Relaxed structures: P63/mmc Co(0001) on F-43m InP(110)

10 cells of Co(0001) on 2 of InP(110), with [1-100] along [1-10]; the film is strained by −2.6% and −4.5% in the plane and +3.9% along its normal. The learned potential PET-MAD placed the film on the substrate, for up to three pairs of terminations. DFT then relaxed up to 6 Å on each side of the interface, with the rest of the substrate held and the rest of the film rigid, and the same atoms of each slab alone.

The interface (Co60In22P22), relaxed in r2SCAN+rVV10:
104
Lattice="4.162 0 0 0 11.772 0 0 0 48" pbc="T T F"
P 2.079 4.235 7.259
P 2.079 10.121 7.259
In 4.16 5.468 7.92
In 4.16 11.354 7.92
In 2.084 2.93 9.479
In 2.084 8.816 9.479
P 0.002 1.466 9.579
P 0.002 7.352 9.579
P 2.082 4.383 11.613
P 2.082 10.269 11.613
In 0.002 5.865 11.673
In 0.002 11.752 11.673
P 0 1.472 13.719
In 2.081 2.943 13.719
P 0 7.358 13.719
In 2.081 8.829 13.719
In 0 0 15.8
P 2.081 4.415 15.8
In 0 5.886 15.8
P 2.081 10.3 15.8
P 0 1.472 17.881
In 2.081 2.943 17.881
P 0 7.358 17.881
In 2.081 8.829 17.881
In 0 0 19.962
P 2.081 4.415 19.962
In 0 5.886 19.962
P 2.081 10.3 19.962
P 0 1.472 22.043
In 2.081 2.943 22.043
P 0 7.358 22.043
In 2.081 8.829 22.043
In 0.013 5.832 24.079
In 4.141 11.715 24.076
P 2.09 4.369 24.156
P 2.063 10.255 24.155
P 4.1 1.417 26.132
P 0.043 7.303 26.141
In 2.01 2.886 26.253
In 2.134 8.776 26.255
In 0.063 0.049 28.228
In 4.066 5.943 28.243
P 1.907 4.124 28.491
P 2.219 10.015 28.496
Co 1.074 2.732 30.228
Co 3.056 8.616 30.199
Co 3.154 3.933 30.392
Co 1.001 9.823 30.42
Co 3.141 1.585 30.457
Co 1.036 5.122 30.461
Co 0.969 7.467 30.47
Co 3.094 10.998 30.457
Co 1.044 0.447 30.553
Co 3.063 6.329 30.574
Co 1.763 1.581 32.448
Co 3.865 2.745 32.389
Co 1.768 3.909 32.371
Co 1.756 8.63 32.373
Co 3.82 9.784 32.403
Co 1.742 10.968 32.449
Co 3.82 0.374 32.464
Co 3.834 5.085 32.454
Co 1.726 6.271 32.493
Co 3.817 7.464 32.452
Co 1.031 0.378 34.515
Co 3.11 1.556 34.506
Co 1.02 2.733 34.52
Co 3.098 3.901 34.495
Co 1.031 5.077 34.523
Co 3.115 6.261 34.522
Co 1.023 7.444 34.516
Co 3.092 8.619 34.53
Co 1.015 9.791 34.494
Co 3.109 10.968 34.523
Co 3.818 0.376 36.529
Co 1.737 1.553 36.529
Co 3.818 2.73 36.529
Co 1.737 3.908 36.529
Co 3.818 5.085 36.529
Co 1.737 6.262 36.529
Co 3.818 7.439 36.529
Co 1.737 8.616 36.529
Co 3.818 9.794 36.529
Co 1.737 10.971 36.529
Co 1.044 0.376 38.608
Co 3.125 1.553 38.608
Co 1.044 2.73 38.608
Co 3.125 3.908 38.608
Co 1.044 5.085 38.608
Co 3.125 6.262 38.608
Co 1.044 7.439 38.608
Co 3.125 8.616 38.608
Co 1.044 9.794 38.608
Co 3.125 10.971 38.608
Co 3.818 0.376 40.688
Co 1.737 1.553 40.688
Co 3.818 2.73 40.688
Co 1.737 3.908 40.688
Co 3.818 5.085 40.688
Co 1.737 6.262 40.688
Co 3.818 7.439 40.688
Co 1.737 8.616 40.688
Co 3.818 9.794 40.688
Co 1.737 10.971 40.688

The strained slab of P63/mmc Co(0001) alone (Co60), relaxed in r2SCAN+rVV10:
60
Lattice="4.162 0 0 0 11.772 0 0 0 24" pbc="T T F"
Co 1.029 0.355 6.951
Co 3.11 1.532 6.951
Co 1.029 2.71 6.951
Co 3.11 3.887 6.951
Co 1.029 5.064 6.951
Co 3.11 6.241 6.951
Co 1.029 7.418 6.951
Co 3.11 8.596 6.951
Co 1.029 9.773 6.951
Co 3.11 10.95 6.951
Co 3.824 0.355 8.927
Co 1.743 1.532 8.927
Co 3.824 2.71 8.927
Co 1.743 3.887 8.927
Co 3.824 5.064 8.927
Co 1.743 6.241 8.927
Co 3.824 7.418 8.927
Co 1.743 8.596 8.927
Co 3.824 9.773 8.927
Co 1.743 10.95 8.927
Co 1.014 0.355 11.022
Co 3.095 1.532 11.022
Co 1.014 2.71 11.022
Co 3.095 3.887 11.022
Co 1.014 5.064 11.022
Co 3.095 6.241 11.022
Co 1.014 7.418 11.022
Co 3.095 8.596 11.022
Co 1.014 9.773 11.022
Co 3.095 10.95 11.022
Co 3.806 0.355 13.04
Co 1.725 1.532 13.04
Co 3.806 2.71 13.04
Co 1.725 3.887 13.04
Co 3.806 5.064 13.04
Co 1.725 6.241 13.04
Co 3.806 7.418 13.04
Co 1.725 8.596 13.04
Co 3.806 9.773 13.04
Co 1.725 10.95 13.04
Co 1.031 0.355 15.119
Co 3.112 1.532 15.119
Co 1.031 2.71 15.119
Co 3.112 3.887 15.119
Co 1.031 5.064 15.119
Co 3.112 6.241 15.119
Co 1.031 7.418 15.119
Co 3.112 8.596 15.119
Co 1.031 9.773 15.119
Co 3.112 10.95 15.119
Co 3.806 0.355 17.199
Co 1.725 1.532 17.199
Co 3.806 2.71 17.199
Co 1.725 3.887 17.199
Co 3.806 5.064 17.199
Co 1.725 6.241 17.199
Co 3.806 7.418 17.199
Co 1.725 8.596 17.199
Co 3.806 9.773 17.199
Co 1.725 10.95 17.199
